Relaxed crystal structures

BaNi2SiO6 (P-6c2), relaxed in r2SCAN+U:
{"group": "P-6c2", "cell": {"a": 4.855, "c": 12.247}, "sites": [["Ba", "2b", 0, 0, 0.25], ["Ni", "2a", 0, 0, 0], ["Ni", "2c", "1/3", "2/3", 0], ["Si", "2e", "2/3", "1/3", 0], ["O", "12l", 0.3708, 0.0143, 0.081]]}

BaNi2SiO6 (P1), relaxed in r2SCAN+U:
{"group": "P1", "cell": {"a": 4.876, "b": 7.437, "c": 8.583, "alpha": 58.46, "beta": 105.11, "gamma": 109.86}, "sites": [["Ba", "1a", 0.592, 0.92, 0.5], ["Ba", "1a", 0.4094, 0.4637, 0.4015], ["Ni", "1a", 0.1171, 0.4596, -0.042], ["Ni", "1a", 0.7211, 0.6617, -0.0349], ["Ni", "1a", 0.5172, 0.2526, -0.0361], ["Ni", "1a", 0.3243, 0.8756, -0.0458], ["Si", "1a", -0.0349, 0.9318, 0.193], ["Si", "1a", 0.8811, 0.192, 0.7335], ["O", "1a", -0.0547, 0.8068, 0.4108], ["O", "1a", 0.8675, 0.2904, 0.5138], ["O", "1a", 0.2837, 0.9525, 0.1493], ["O", "1a", 0.5636, 0.169, 0.7792], ["O", "1a", 0.8998, 0.1731, 0.1139], ["O", "1a", -0.0607, 0.9479, 0.8108], ["O", "1a", 0.6987, 0.7823, 0.1107], ["O", "1a", 0.1473, 0.3456, 0.8074], ["O", "1a", 0.4697, 0.3959, 0.1004], ["O", "1a", 0.3694, 0.7254, 0.8273], ["O", "1a", 0.0648, 0.5745, 0.0912], ["O", "1a", 0.7719, 0.5516, 0.8273]]}

BaNi2SiO6 (P21/m), relaxed in r2SCAN+U:
{"group": "P2_1/m", "cell": {"a": 4.766, "b": 5.662, "c": 38.538, "beta": 87.22}, "sites": [["Ni", "2a", 0, 0, 0], ["Ni", "2e", 0.4986, 0.25, 0.0002], ["Ni", "2e", 0.1172, 0.25, 0.0651], ["Ni", "2e", 0.154, 0.75, 0.063], ["Ni", "4f", 0.2968, 0.0043, 0.1258], ["Ni", "2e", 0.7942, 0.75, 0.1251], ["Ni", "2e", 0.7871, 0.25, 0.1738], ["O", "4f", 0.2943, 0.003, 0.0296], ["O", "2e", 0.8444, 0.25, 0.0264], ["O", "2e", 0.8481, 0.75, 0.0265], ["O", "4f", 0.9929, 0.5179, 0.0977], ["O", "2e", 0.4273, 0.25, 0.0983], ["O", "2e", 0.4644, 0.75, 0.1], ["O", "4f", 0.6079, 0.5177, 0.1522], ["O", "2e", 0.1633, 0.25, 0.1535], ["O", "2e", 0.1184, 0.75, 0.1503], ["O", "4f", 0.8594, 0.0203, 0.2172], ["Ba", "2e", 0.3797, 0.75, 0.2096], ["Si", "2e", 0.9236, 0.25, 0.2399], ["O", "2e", 0.7488, 0.25, 0.2781], ["O", "2e", 0.2586, 0.25, 0.2499], ["Si", "2e", 0.4031, 0.25, 0.2883], ["O", "4f", 0.3317, 0.0142, 0.3099], ["Ba", "2e", 0.8401, 0.75, 0.3131], ["O", "4f", 0.7915, 0.5139, 0.3755], ["Ba", "2e", 0.283, 0.25, 0.3722], ["Si", "2e", 0.7198, 0.75, 0.397], ["O", "2e", 0.864, 0.75, 0.4354], ["O", "2e", 0.375, 0.75, 0.4073], ["Si", "2e", 0.2008, 0.75, 0.4456], ["O", "4f", 0.2556, 0.5138, 0.4672], ["Ba", "2e", 0.7445, 0.25, 0.4705]]}

Ba4Ni5Si4O20 (C2/m), relaxed in r2SCAN+U:
{"group": "C2/m", "cell": {"a": 33.804, "b": 5.633, "c": 4.702, "beta": 94.72}, "sites": [["Ni", "2b", 0, 0.5, 0], ["Ni", "4h", 0, 0.2452, 0.5], ["Ni", "4i", 0.0562, 0, 0.0434], ["O", "8j", 0.0309, 0.2677, 0.8412], ["O", "4i", 0.0319, 0, 0.3969], ["O", "4i", 0.0284, 0.5, 0.3503], ["O", "8j", 0.1059, 0.2304, 0.1639], ["Ba", "4i", 0.0967, 0.5, 0.6738], ["Si", "4i", 0.1319, 0, 0.2535], ["O", "4i", 0.1759, 0, 0.1235], ["O", "4i", 0.1432, 0, 0.6032], ["Si", "4i", 0.1876, 0, 0.7848], ["O", "8j", 0.2123, 0.2364, 0.7352], ["Ba", "4i", 0.2161, 0.5, 0.2465]]}

BaNi2SiO6 (C2/m), relaxed in r2SCAN+U:
{"group": "C2/m", "cell": {"a": 9.741, "b": 5.649, "c": 18.106, "beta": 100.68}, "sites": [["Ni", "2b", 0, 0.5, 0], ["Ni", "4e", 0.25, 0.25, 0], ["Ni", "2c", 0, 0, 0.5], ["Ni", "4f", 0.25, 0.25, 0.5], ["Ni", "4i", 0.4608, 0, 0.3875], ["Ba", "4i", 0.3905, 0, 0.1859], ["Ba", "4i", 0.7743, 0, 0.3256], ["Si", "4i", 0.0292, 0, 0.0944], ["Si", "4i", 0.0946, 0, 0.2828], ["O", "4i", 0.1793, 0, 0.066], ["O", "8j", 0.9401, 0.2396, 0.0692], ["O", "4i", 0.6908, 0, 0.0518], ["O", "4i", 0.0692, 0, 0.1869], ["O", "4i", 0.2632, 0, 0.3057], ["O", "8j", 0.0193, 0.2412, 0.3025], ["O", "4i", 0.149, 0, 0.4481], ["O", "4i", 0.6572, 0, 0.4426], ["O", "8j", 0.3919, 0.266, 0.4426]]}

BaNi2SiO6 (Cm), relaxed in r2SCAN+U:
{"group": "Cm", "cell": {"a": 9.956, "b": 5.572, "c": 9.599, "beta": 108.51}, "sites": [["Ni", "2a", 0, 0.5, 0], ["Ni", "4b", 0.2447, 0.2517, -0.0004], ["Ni", "2a", 0.5726, 0, 0.7318], ["Ba", "2a", 0.456, 0, 0.3616], ["Ba", "2a", 0.886, 0, 0.6798], ["Si", "2a", 0.0613, 0, 0.1743], ["Si", "2a", 0.1776, 0, 0.5424], ["O", "2a", 0.2069, 0, 0.1276], ["O", "4b", 0.9681, 0.2453, 0.1277], ["O", "2a", 0.6928, 0, 0.1023], ["O", "2a", 0.1139, 0, 0.3558], ["O", "2a", 0.3483, 0, 0.5812], ["O", "4b", 0.1134, 0.2425, 0.5889], ["O", "2a", 0.3041, 0, 0.9036], ["O", "2a", 0.7708, 0, 0.8806], ["O", "4b", 0.0364, 0.2757, 0.8805]]}

BaNi2SiO6 (P2/c), relaxed in r2SCAN+U:
{"group": "P2/c", "cell": {"a": 18.538, "b": 5.651, "c": 9.782, "beta": 79.85}, "sites": [["Ni", "2e", 0, 0.7456, 0.25], ["Ni", "2a", 0, 0, 0], ["Ni", "2c", 0, 0.5, 0], ["Ni", "2f", 0.5, 0.2499, 0.25], ["Ni", "2b", 0.5, 0.5, 0], ["Ni", "2d", 0.5, 0, 0], ["Ni", "4g", 0.3666, 0.2499, 0.4613], ["Ba", "4g", 0.1811, 0.2546, 0.5248], ["Ba", "4g", 0.3437, 0.2497, 0.8024], ["Si", "4g", 0.0919, 0.2495, 0.2205], ["Si", "4g", 0.2749, 0.2507, 0.1586], ["O", "4g", 0.067, 0.2545, 0.3885], ["O", "4g", 0.065, 0.4861, 0.1468], ["O", "4g", 0.0672, 1.0066, 0.1521], ["O", "4g", 0.0501, 0.2601, 0.8974], ["O", "4g", 0.1822, 0.2579, 0.1876], ["O", "4g", 0.2962, 0.25, 0.3121], ["O", "4g", 0.2979, 0.49, 0.0708], ["O", "4g", 0.2961, 0.0089, 0.072], ["O", "4g", 0.4479, 0.2499, 0.1007], ["O", "4g", 0.4437, 0.2499, 0.5856], ["O", "4g", 0.4436, 0.5252, 0.8604], ["O", "4g", 0.4436, 0.9751, 0.8605]]}

BaNi2SiO6 (P-6m2), relaxed in r2SCAN+U:
{"group": "P-6m2", "cell": {"a": 5.648, "c": 36.541}, "sites": [["O", "1a", 0, 0, 0], ["Ba", "1e", "2/3", "1/3", 0], ["Si", "2g", 0, 0, 0.0453], ["O", "6n", 0.8402, 0.1598, 0.0577], ["O", "2h", "1/3", "2/3", 0.0662], ["Ni", "6n", 0.5, 0.5, 0.0911], ["O", "2i", "2/3", "1/3", 0.1161], ["O", "6n", 0.1596, 0.8404, 0.1243], ["Si", "2g", 0, 0, 0.1371], ["O", "2g", 0, 0, 0.1822], ["Ba", "2h", "1/3", "2/3", 0.1816], ["Si", "2g", 0, 0, 0.2284], ["O", "6n", 0.1604, 0.8396, 0.2393], ["Ba", "2i", "2/3", "1/3", 0.2628], ["Ni", "2h", "1/3", "2/3", 0.2743], ["O", "6n", 0.4834, 0.5166, 0.3127], ["O", "2g", 0, 0, 0.3148], ["Ni", "6n", 0.1667, 0.8333, 0.3409], ["O", "2h", "1/3", "2/3", 0.3669], ["O", "6n", 0.85, 0.15, 0.369], ["Ni", "2g", 0, 0, 0.4076], ["Ba", "2i", "2/3", "1/3", 0.4187], ["O", "6n", 0.1731, 0.8269, 0.4426], ["Si", "2h", "1/3", "2/3", 0.4539], ["O", "1d", "1/3", "2/3", 0.5], ["Ba", "1b", 0, 0, 0.5]]}

BaNi2SiO6 (P21/m), relaxed in r2SCAN+U:
{"group": "P2_1/m", "cell": {"a": 4.755, "b": 5.692, "c": 39.015, "beta": 88.41}, "sites": [["Ni", "2a", 0, 0, 0], ["Ni", "2e", 0.4984, 0.25, 0.0002], ["Ni", "2e", 0.1281, 0.25, 0.0642], ["Ni", "2e", 0.166, 0.75, 0.062], ["Ni", "4f", 0.3175, 0.006, 0.1239], ["Ni", "2e", 0.813, 0.75, 0.1233], ["Ni", "2e", 0.4419, 0.75, 0.184], ["O", "4f", 0.3, 0.0031, 0.0292], ["O", "2e", 0.8491, 0.25, 0.026], ["O", "2e", 0.8535, 0.75, 0.0262], ["O", "4f", 0.0102, 0.5181, 0.0961], ["O", "2e", 0.446, 0.25, 0.0971], ["O", "2e", 0.481, 0.75, 0.0984], ["O", "4f", 0.6308, 0.5271, 0.1511], ["O", "2e", 0.1844, 0.25, 0.1498], ["O", "2e", 0.1462, 0.75, 0.1488], ["O", "4f", 0.3155, 0.5231, 0.2212], ["Ba", "2e", 0.8269, 0.25, 0.2013], ["Si", "2e", 0.2317, 0.75, 0.2444], ["O", "2e", 0.3842, 0.75, 0.2816], ["O", "2e", 0.8911, 0.75, 0.2532], ["Si", "2e", 0.7255, 0.75, 0.2915], ["O", "4f", 0.7847, 0.5157, 0.3127], ["Ba", "2e", 0.2748, 0.25, 0.3154], ["O", "4f", 0.2853, 0.0148, 0.3771], ["Ba", "2e", 0.7963, 0.75, 0.3742], ["Si", "2e", 0.3441, 0.25, 0.3983], ["O", "2e", 0.177, 0.25, 0.4363], ["O", "2e", 0.6833, 0.25, 0.4084], ["Si", "2e", 0.8332, 0.25, 0.4463], ["O", "4f", 0.7648, 0.0148, 0.4676], ["Ba", "2e", 0.274, 0.75, 0.4709]]}

BaNi2SiO6 (P-1), relaxed in r2SCAN+U:
{"group": "P-1", "cell": {"a": 5.108, "b": 9.322, "c": 12.054, "alpha": 107.53, "beta": 96.63, "gamma": 103.63}, "sites": [["Ba", "2i", 0.0624, 0.2238, 0.4134], ["Ba", "2i", 0.3099, 0.6776, 0.3237], ["Ni", "2i", 0.0284, 0.2556, 0.1445], ["Ni", "2i", 0.2177, 0.418, 0.9755], ["Ni", "2i", 0.3539, 0.747, 0.0536], ["Ni", "2i", 0.4558, 0.0891, 0.1158], ["Si", "2i", 0.1109, 0.1069, 0.875], ["Si", "2i", 0.3792, 0.5975, 0.6625], ["O", "2i", 0.0237, 0.7584, 0.1504], ["O", "2i", 0.067, 0.5895, 0.9363], ["O", "2i", 0.1167, 0.0625, 0.181], ["O", "2i", 0.1978, 0.418, 0.6349], ["O", "2i", 0.2717, 0.207, 0.0172], ["O", "2i", 0.2731, 0.8929, 0.9891], ["O", "2i", 0.2803, 0.7289, 0.7638], ["O", "2i", 0.3014, 0.3899, 0.2868], ["O", "2i", 0.3705, 0.0018, 0.4996], ["O", "2i", 0.3707, 0.6586, 0.5493], ["O", "2i", 0.3822, 0.0864, 0.818], ["O", "2i", 0.4648, 0.5884, 0.0965]]}
